Relaxed structures from a DFT study of Pt(MeCp)Me3 adsorbed on a free monolayer of MoS2

They can include metastable forms and reference structures, such as a clean host or a free molecule. Learned potentials proposed many of the starting structures, and made any amorphous part.

A slab (C9H16Mo16PtS32), relaxed in r2SCAN+rVV10 with the first atom held:
74
Lattice="12.6927 0 0 -6.3464 10.9922 0 0 0 24" pbc="T T F"
S 1.587 0.916 5
S 4.76 0.915 5.001
S 7.934 0.915 5
S 11.108 0.916 5
S 0 3.664 5.002
S 3.173 3.663 4.998
S 6.348 3.663 5
S 9.522 3.665 5.002
S -1.585 6.411 5.004
S 1.586 6.411 5.001
S 4.76 6.412 4.996
S 7.936 6.411 5.001
S -3.172 9.158 5.002
S 0 9.158 5.002
S 3.174 9.16 4.998
S 6.348 9.16 4.998
Mo 0.001 1.832 6.556
Mo 3.173 1.832 6.556
Mo 6.347 1.83 6.556
Mo 9.522 1.832 6.555
Mo -1.585 4.579 6.559
Mo 1.589 4.579 6.556
Mo 4.759 4.581 6.553
Mo 7.934 4.579 6.557
Mo -3.172 7.327 6.559
Mo 0.001 7.327 6.559
Mo 3.174 7.328 6.553
Mo 6.347 7.328 6.553
Mo -4.759 10.076 6.555
Mo -1.586 10.075 6.557
Mo 1.588 10.074 6.554
Mo 4.761 10.076 6.554
S 1.585 0.914 8.111
S 4.759 0.914 8.113
S 7.938 0.913 8.107
S 11.107 0.915 8.111
S 0.004 3.663 8.114
S 3.176 3.665 8.108
S 6.344 3.664 8.108
S 9.52 3.662 8.114
S -1.585 6.411 8.115
S 1.59 6.41 8.113
S 4.76 6.415 8.107
S 7.931 6.411 8.113
S -3.173 9.16 8.113
S 0.002 9.16 8.113
S 3.175 9.159 8.11
S 6.347 9.159 8.11
H 6.549 1.694 10.432
H 3.151 1.726 10.499
H 4.944 4.749 10.464
H 7.374 4.397 10.755
H 2.195 3.121 11.047
H 3.283 4.969 11.053
C 2.839 2.303 11.373
C 4.313 4.776 11.355
C 6.381 1.851 11.485
H 8.753 3.768 11.651
C 7.708 4.075 11.743
H 2.276 1.655 12.048
H 4.648 5.585 12.01
H 5.189 0.055 12.085
C 6.879 2.947 12.256
Pt 4.528 2.981 12.332
C 5.685 0.971 12.37
H 7.666 4.934 12.413
H 2.362 4.282 13.158
C 6.469 2.749 13.602
C 5.734 1.518 13.674
C 3.183 3.783 13.673
H 2.778 2.982 14.293
H 3.7 4.507 14.304
H 6.697 3.404 14.429
H 5.301 1.087 14.563

A slab (C9H16Mo16PtS32), relaxed in r2SCAN+rVV10 with the first atom held:
74
Lattice="12.6927 0 0 -6.3464 10.9922 0 0 0 24" pbc="T T F"
S 1.587 0.916 5
S 4.763 0.914 5.007
S 7.935 0.914 5.012
S 11.106 0.914 5.011
S 0.001 3.664 5.011
S 3.173 3.668 5.008
S 6.347 3.664 5.011
S 9.52 3.663 5.013
S -1.585 6.41 5.013
S 1.586 6.412 5.015
S 4.758 6.412 5.012
S 7.933 6.41 5.011
S -3.17 9.157 5.007
S 0.001 9.159 5.015
S 3.172 9.159 5.014
S 6.343 9.158 5.007
Mo 0.004 1.829 6.563
Mo 3.173 1.832 6.556
Mo 6.347 1.832 6.565
Mo 9.521 1.831 6.567
Mo -1.586 4.578 6.568
Mo 1.587 4.579 6.568
Mo 4.76 4.579 6.566
Mo 7.933 4.579 6.568
Mo -3.173 7.327 6.565
Mo -0.001 7.327 6.57
Mo 3.173 7.327 6.57
Mo 6.346 7.328 6.566
Mo -4.76 10.076 6.556
Mo -1.588 10.076 6.566
Mo 1.586 10.076 6.57
Mo 4.76 10.075 6.567
S 1.594 0.911 8.109
S 4.756 0.921 8.117
S 7.933 0.917 8.124
S 11.11 0.916 8.121
S 0.001 3.659 8.123
S 3.173 3.658 8.121
S 6.346 3.663 8.122
S 9.52 3.663 8.123
S -1.588 6.411 8.124
S 1.587 6.41 8.125
S 4.761 6.411 8.123
S 7.933 6.412 8.122
S -3.181 9.16 8.118
S -0.003 9.161 8.125
S 3.175 9.16 8.125
S 6.35 9.162 8.12
H -1.796 10.29 10.501
C 0.576 0.835 11.231
H 12.191 0.807 11.171
C 1.383 1.997 11.23
H 1.026 3.015 11.19
C 2.752 1.593 11.314
H 3.613 2.246 11.317
H -5.203 9.653 11.319
C -4.898 10.689 11.308
C 2.789 0.163 11.356
C -2.331 10.312 11.454
H -2.582 9.285 11.72
H -1.642 10.702 12.206
Pt 1.661 0.946 13.282
H 11.969 0.289 14.133
H 2.168 3.365 14.12
H 0.455 2.974 14.425
H -3.027 10.254 14.386
C 0.271 0.083 14.531
C 1.478 2.602 14.485
H 3.927 0.928 14.599
H 6.784 9.998 14.561
C 3.045 0.286 14.651
H 0.338 0.482 15.542
H 1.715 2.375 15.524
H 2.657 0.296 15.669

A slab (C9H16Mo16PtS32), relaxed in r2SCAN+rVV10 with the first atom held:
74
Lattice="12.6927 0 0 -6.3464 10.9922 0 0 0 24" pbc="T T F"
S 1.587 0.916 5
S 4.76 0.918 4.989
S 7.937 0.915 4.996
S 11.108 0.915 5.002
S 0.001 3.664 5.001
S 3.174 3.665 5
S 6.346 3.669 4.996
S 9.521 3.665 5
S -1.587 6.411 4.999
S 1.589 6.412 5.001
S 4.76 6.413 5.003
S 7.932 6.414 5
S -3.177 9.159 4.996
S 0.003 9.159 4.995
S 3.174 9.16 5.003
S 6.345 9.16 5.003
Mo 6.347 1.833 6.546
Mo -1.587 10.077 6.544
Mo 0.002 1.832 6.556
Mo 3.177 1.831 6.552
Mo 9.521 1.832 6.554
Mo -1.586 4.58 6.556
Mo 1.587 4.58 6.556
Mo 4.76 4.58 6.556
Mo 7.933 4.581 6.554
Mo -3.173 7.329 6.554
Mo 0 7.328 6.553
Mo 3.173 7.328 6.559
Mo 6.347 7.329 6.558
Mo -4.759 10.076 6.556
Mo 1.586 10.077 6.555
Mo 4.76 10.077 6.559
S 1.592 0.917 8.111
S 4.768 0.913 8.098
S 7.93 0.921 8.107
S 11.106 0.918 8.113
S 0.001 3.664 8.112
S 3.174 3.661 8.111
S 6.348 3.66 8.108
S 9.519 3.664 8.11
S -1.586 6.413 8.11
S 1.585 6.412 8.112
S 4.76 6.411 8.114
S 7.935 6.412 8.111
S -3.168 9.164 8.109
S -0.007 9.161 8.105
S 3.171 9.162 8.114
S 6.348 9.161 8.113
H 1.298 10.25 10.533
H 4.443 3.259 11.079
C 3.803 1.13 11.221
H 2.726 1.196 11.174
C 4.708 2.216 11.164
H 6.952 2.269 11.225
C 6.038 1.694 11.255
C -1.776 10.916 11.341
C 5.95 0.272 11.355
H -2.169 9.911 11.39
C 0.753 10.322 11.478
H 0.413 9.32 11.744
H 1.461 10.656 12.238
Pt 4.915 1.23 13.257
H 5.836 3.556 14.004
H 2.469 1.099 14.174
H 4.084 3.475 14.329
C 5.03 2.935 14.399
H -0.061 10.327 14.409
C 3.406 0.678 14.542
C 6.182 0.397 14.644
H 7.155 0.886 14.569
H -3.011 10.582 14.563
H 5.234 2.708 15.444
H 3.586 1.044 15.552
H 5.809 0.5 15.662

A slab (C9H16Mo16PtS32), relaxed in r2SCAN+rVV10 with the first atom held:
74
Lattice="12.6927 0 0 -6.3464 10.9922 0 0 0 24" pbc="T T F"
S 1.587 0.916 5
S 4.761 0.915 5.003
S 7.934 0.915 4.998
S 11.107 0.915 5.001
S 0.002 3.662 5.001
S 3.175 3.662 5
S 6.347 3.661 4.998
S 9.522 3.661 4.998
S -1.585 6.41 4.999
S 1.587 6.41 4.999
S 4.761 6.41 4.998
S 7.934 6.412 4.997
S -3.172 9.161 5
S -0.001 9.158 4.999
S 3.175 9.158 4.997
S 6.348 9.16 4.999
Mo 0.001 1.831 6.557
Mo 3.174 1.831 6.557
Mo 6.349 1.83 6.557
Mo 9.52 1.829 6.555
Mo -1.585 4.579 6.554
Mo 1.588 4.579 6.555
Mo 4.762 4.578 6.555
Mo 7.934 4.577 6.551
Mo -3.171 7.328 6.553
Mo 0.001 7.327 6.555
Mo 3.174 7.327 6.553
Mo 6.346 7.327 6.553
Mo -4.759 10.075 6.556
Mo -1.586 10.075 6.557
Mo 1.587 10.073 6.551
Mo 4.76 10.075 6.555
S 1.588 0.915 8.112
S 4.762 0.916 8.114
S 7.935 0.908 8.108
S 11.106 0.914 8.112
S 0.001 3.663 8.111
S 3.175 3.664 8.113
S 6.35 3.665 8.108
S 9.52 3.664 8.11
S -1.587 6.411 8.111
S 1.588 6.411 8.11
S 4.76 6.411 8.107
S 7.934 6.41 8.102
S -3.173 9.158 8.112
S 0.002 9.159 8.111
S 3.173 9.158 8.11
S 6.347 9.159 8.11
H 8.064 2.626 10.538
H 6.449 7.051 10.543
H 5.144 4.856 10.607
H 6.442 1.93 10.747
H 8.832 5.649 10.793
H 4.75 3.159 10.959
C 7.312 2.329 11.272
C 5.044 4.112 11.402
C 6.509 7.279 11.608
H 6.945 8.278 11.706
C 8.448 5.56 11.798
H 7.726 1.547 11.913
H 5.495 7.317 12.006
H 4.266 4.431 12.099
C 7.34 6.277 12.331
Pt 6.839 3.983 12.399
H 9.838 4.077 12.75
C 8.99 4.737 12.841
H 5.239 1.943 12.976
C 5.835 2.626 13.581
C 7.185 5.886 13.695
C 8.217 4.945 14.006
H 6.562 2.05 14.155
H 5.177 3.169 14.261
H 6.444 6.273 14.378
H 8.366 4.461 14.959
